Relaxed point defects in PbLa2Se4 (I-42d)

Each is one defect in a periodic cell, named by the atoms that it adds and removes. Nearby atoms may have rearranged, and its site needn't be the most stable one. Unless it was free, the lattice is the bulk crystal's, which may come from another functional.

One Se vacancy (La20Pb10Se39), relaxed in r2SCAN+rVV10:
69
Lattice="9.1183 0 -9.0893 0 -9.1183 -9.0893 4.5592 -4.5592 -31.8125" pbc="T T T"
La 11.352 -10.369 -42.055
Se 13.107 -7.837 -41.434
Pb 4.579 -13.634 -40.871
La 10.376 -6.869 -39.753
La 7.914 -11.39 -39.743
Se 10.694 -9.817 -39.13
Se 5.249 -12.126 -38.113
Se 9.801 -6.176 -36.874
Se 8.451 -12.084 -36.836
Pb 9.117 -9.125 -36.376
Se 6.161 -8.437 -35.816
La 5.722 -11.398 -35.227
Se 12.055 -3.89 -34.652
Pb 9.126 -4.517 -34.114
Se 9.842 -7.531 -33.585
Se 8.197 -10.694 -33.458
La 6.934 -7.762 -32.959
La 11.374 -10.338 -32.95
Se 7.575 -5.211 -31.291
Se 10.748 -3.857 -31.324
La 10.455 -6.81 -30.693
Se 7.48 -8.466 -30.086
Se 10.691 -9.79 -30.026
Pb 4.579 -9.103 -29.523
Se 3.894 -6.199 -29.039
La 6.849 -5.798 -28.41
La 11.416 -3.341 -28.412
Se 9.791 -6.155 -27.795
Pb 9.138 -9.094 -27.229
Se 2.972 -9.807 -26.754
Se 6.166 -8.442 -26.729
La 3.358 -6.846 -26.086
Se 6.14 -5.227 -25.513
Pb 9.073 -4.539 -24.969
Se 9.77 -7.513 -24.495
La 6.8 -7.852 -23.827
Se 3.855 -7.653 -23.217
Pb 4.637 -4.032 -22.921
Se 7.563 -5.221 -22.222
La 7.992 -2.303 -21.488
Se 7.525 -8.454 -20.968
Pb 4.563 -9.091 -20.487
Se 5.268 -2.969 -20.009
Se 3.887 -6.197 -19.884
La 6.813 -5.796 -19.351
Se 8.475 -3.016 -18.626
Se 2.976 -9.803 -17.653
Se 6.175 -8.476 -17.671
La 5.779 -2.284 -17.056
La 3.316 -6.844 -17.032
Se 6.147 -5.25 -16.429
Se 2.967 -3.883 -16.418
Pb 9.101 -4.538 -15.914
Se 8.441 -1.6 -15.367
La 6.829 -7.901 -14.795
Se 5.228 -1.652 -14.156
Se 3.872 -7.556 -14.132
Pb 4.574 -4.54 -13.678
Se 7.538 -5.246 -13.127
Se 1.619 -3.86 -13.105
La 1.208 -6.817 -12.513
La 7.921 -2.305 -12.471
Se 3.869 -6.143 -10.839
Se 5.282 -2.972 -10.828
La 2.324 -3.31 -10.212
Se 0.661 -6.211 -9.59
Se 2.96 -3.885 -7.316
La 2.286 -1.235 -5.673
Se 1.579 -0.653 -2.778
